Crystal record: Ti3TaGa2C2 (P3m1)

Ti3TaGa2C2 was built from Ti3TaIn2C2 (P3m1; itself a constructed crystal) by replacing In by Ga.

Method
We optimised the atoms and lattice with plane-wave r2SCAN in our DFT code, keeping the symmetry. For comparison we relaxed it with the hybrid HSE06 (our DFT code).

Computing times, on virtual CPUs of a shared AMD EPYC server
Method | k-points | One run
r2SCAN (our DFT code) | 16×16×3 | 99 s on 1 CPU
OFR2 (VASP) | 16×16×3 | not given
r2SCAN+D3(BJ)-ATM+SOC (our DFT code) | 16×16×3 | 1.8 min on 2 CPUs
HSE06 (our DFT code) | 13×13×3 | 50 s on 8 CPUs
One run is the wall time to compute the 8-atom cell from scratch, at fixed geometry with those k-points, plus any analysis of its bands, orbitals and charges, which differs between methods.

The formation energy's elemental references include diamond-cubic C. The resistivity is only the part that phonons cause in a perfect, ordered crystal, by the Boltzmann equation with harmonic phonons and no thermal expansion. In tests, half of 74 compounds measured 1.1 to 2 times r2SCAN's value, or 1.2 to 2.1 times PBEsol's, in part from their defects. A quarter measured more, carbides often several times as much, and a few about a third less than was computed. Spin-orbit coupling is left out, and can matter with Ta: in tests with Ta, W, Re, Ir and Pt, leaving it out put the resistivity 4 to 36% low. The mean over directions is the inverse of the mean conductivity, and is near a polycrystal's value. HSE06 tends to make a metal's bands too wide and its moments too large, so a GGA is often nearer to measurement.

Structure
The crystal is trigonal (P3m1). Its primitive cell in JSON:
{"lattice_angstrom": [[3.0703, 0.0, 0.0], [-1.5351, 2.659, 0.0], [0.0, 0.0, 13.4385]], "species": ["C", "C", "Ti", "Ti", "Ti", "Ga", "Ga", "Ta"], "fractional": [[0.6667, 0.3333, 0.418], [0.6667, 0.3333, 0.9231], [0.0, 0.0, 0.0072], [0.0, 0.0, 0.3329], [0.3333, 0.6667, 0.5034], [0.0, 0.0, 0.6642], [0.3333, 0.6667, 0.1704], [0.3333, 0.6667, 0.8289]]}

Stability
At 0 K, r2SCAN finds no imaginary vibration in a supercell of 400 atoms.

Properties
Formation energy (eV/atom): r2SCAN gives −0.842, HSE06 gives −0.868
Volume per atom (Å³): r2SCAN gives 13.71, HSE06 gives 13.62
Resistivity from phonons at 300 K (mean over directions), in μΩ cm: r2SCAN gives 31.0

It has no band gap in r2SCAN, and the states at the Fermi level are mainly Ti d and Ta d. It has none in HSE06 either.